Relaxed surfaces of KMg5Ga3 (Cmcm)

Miller indices refer to the conventional cell with roughly a = 4.4 Å, b = 14.4 Å, c = 13.8 Å. A slab's termination, or an adsorbate's site, needn't be the most stable one. Unless it was free, the lattice is the bulk crystal's, which may come from another functional.

A (010) slab (12 Ga, 4 K and 20 Mg atoms), relaxed in r2SCAN:
36
Lattice="4.4662 0 0 0 14.2691 0 0 0 28.1468" pbc="T T F"
Mg 0 8.147 7.886
Mg 0 13.257 7.886
K 0 3.567 8.449
Ga 2.233 0.565 8.907
Ga 2.233 6.569 8.907
Ga 0 10.702 8.943
Mg 2.233 9.238 9.789
Mg 2.233 12.165 9.789
Mg 0 0.075 10.562
Mg 0 7.059 10.562
Mg 2.233 2.114 11.316
Mg 2.233 5.021 11.316
Ga 2.233 7.682 12.101
Ga 2.233 13.722 12.101
Ga 0 3.567 12.183
K 0 10.702 12.829
Mg 0 0.981 13.348
Mg 0 6.153 13.348
Mg 2.233 8.116 14.798
Mg 2.233 13.288 14.798
K 2.233 3.567 15.317
Ga 0 0.547 16.046
Ga 0 6.587 16.046
Ga 2.233 10.702 15.964
Mg 0 9.248 16.831
Mg 0 12.155 16.831
Mg 2.233 7.21 17.585
Mg 2.233 14.194 17.585
Mg 0 2.104 18.358
Mg 0 5.031 18.358
Ga 2.233 3.567 19.204
Ga 0 7.7 19.239
Ga 0 13.704 19.239
K 2.233 10.702 19.698
Mg 2.233 1.012 20.261
Mg 2.233 6.122 20.261

A (001) slab (12 Ga, 4 K and 20 Mg atoms), relaxed in r2SCAN with the first 12 atoms held:
36
Lattice="7.3818 0 0 -2.7022 8.5139 0 0 0 29.8291" pbc="T T F"
Mg 2.645 0.84 12.295
Mg 1.294 5.097 12.295
Mg 0.099 2.374 13.456
Mg -1.252 6.631 13.456
Ga 1.593 0.506 14.915
K 3.882 3.575 14.915
Ga 0.242 4.763 14.915
K 2.531 7.832 14.915
Mg 0.099 2.374 16.373
Mg -1.252 6.631 16.373
Mg 2.645 0.84 17.534
Mg 1.294 5.097 17.534
K 1.19 5.01 8.161
Mg 4.503 7.591 8.748
Ga 5.079 4.971 8.987
Mg 6.032 2.032 9.305
Mg 1.911 7.846 10.523
Mg 3.45 3.3 10.603
Ga -0.778 6.772 10.61
Ga 0.884 2.578 10.763
Ga 3.907 5.949 11.441
Mg 7.299 0.066 11.617
Mg 6.038 4.181 11.563
Ga 5.157 1.655 12.095
Ga 3.806 5.912 17.734
Mg 5.948 4.323 18.212
Mg 4.687 8.438 18.266
Ga 5.259 1.692 18.388
Ga -0.467 6.835 19.066
Ga 0.573 2.515 19.219
Mg 2.099 7.557 19.226
Mg 3.262 3.589 19.306
Mg 4.681 6.289 20.524
Ga 6.43 0.714 20.842
Mg 5.854 3.334 21.081
K 2.541 0.753 21.668

A (041) slab (18 Ga, 6 K and 30 Mg atoms), relaxed in r2SCAN with the first 21 atoms held:
54
Lattice="4.4662 0 0 2.2331 29.3927 0 0 0 27.3269" pbc="T T F"
Ga 2.233 3.159 11.898
Ga 4.466 19.117 12.013
Mg 2.233 25.834 11.956
Mg 2.233 12.236 12.45
Mg 4.466 4.953 12.716
Ga 2.233 15.043 12.895
Mg 4.466 23.981 13.249
K 4.466 0.444 13.29
Ga 4.466 26.787 13.319
Mg 4.466 16.665 13.379
Mg 2.233 18.907 13.663
Mg 4.466 21.149 13.948
K 2.233 7.977 14.037
Ga 4.466 11.027 14.008
Mg 4.466 13.833 14.078
Ga 2.233 22.771 14.432
Mg 2.233 3.468 14.611
Mg 2.233 25.578 14.877
Ga 4.466 18.697 15.314
Ga 4.466 5.263 15.429
Mg 2.233 11.98 15.371
Mg 4.466 1.67 7.97
Ga 2.233 3.413 8.622
Mg 2.233 26.11 9.117
Ga 2.233 28.829 9.53
Mg 2.233 8.517 9.913
Ga 2.233 11.194 9.946
Mg 2.233 1.045 10.066
K 4.466 14.022 10.095
Mg 4.466 3.43 10.251
Mg 2.233 5.605 10.407
Ga 4.466 24.822 10.546
Mg 4.466 27.622 10.66
K 2.233 21.833 10.845
Ga 4.466 7.214 10.963
Mg 4.466 10.132 11.311
Mg 2.233 17.335 11.278
Mg 4.466 27.823 15.808
Mg 2.233 20.478 16.044
Ga 2.233 1.226 16.373
K 2.233 15.983 16.52
Mg 4.466 10.279 16.705
Ga 4.466 13.052 16.838
Mg 4.466 2.831 16.947
Mg 2.233 4.997 17.068
Mg 4.466 7.439 17.228
K 4.466 23.715 17.202
Ga 2.233 26.583 17.406
Mg 2.233 29.311 17.369
Ga 2.233 9.067 17.776
Mg 2.233 11.846 18.241
Ga 4.466 5.085 18.677
Mg 4.466 27.328 18.668
Mg 2.233 6.801 19.317
